Relaxed crystal structures

La2PdCu3 (Fmmm), relaxed in r2SCAN:
{"group": "Fmmm", "cell": {"a": 7.745, "b": 8.699, "c": 15.032}, "sites": [["La", "8f", 0.25, 0.25, 0.25], ["La", "8g", 0.2484, 0, 0], ["Pd", "8i", 0, 0, 0.1667], ["Cu", "8i", 0, 0, 0.3374], ["Cu", "16m", 0, 0.2434, 0.4186]]}

La2PdCu3 (Imm2), relaxed in r2SCAN:
{"group": "Imm2", "cell": {"a": 4.3, "b": 7.752, "c": 7.596}, "sites": [["La", "4d", 0, 0.2511, 0], ["Pd", "2a", 0, 0, 0.3389], ["Cu", "2a", 0, 0, 0.6778], ["Cu", "2b", 0, 0.5, 0.3329], ["Cu", "2b", 0, 0.5, 0.655]]}

Y3Ir3Zn (Cmcm), relaxed in r2SCAN:
{"group": "Cmcm", "cell": {"a": 4.148, "b": 10.144, "c": 13.656}, "sites": [["Y", "4c", 0, 0.0164, 0.25], ["Y", "8f", 0, 0.3002, 0.1037], ["Ir", "4c", 0, 0.734, 0.25], ["Ir", "8f", 0, 0.4094, 0.5903], ["Zn", "4a", 0, 0, 0]]}

Sc3Ni4As4 (Immm), relaxed in r2SCAN:
{"group": "Immm", "cell": {"a": 3.885, "b": 6.572, "c": 12.783}, "sites": [["Sc", "2a", 0, 0, 0], ["Sc", "4j", 0.5, 0, 0.3735], ["Ni", "8l", 0, 0.3019, 0.3237], ["As", "4h", 0, 0.2077, 0.5], ["As", "4i", 0, 0, 0.2166]]}
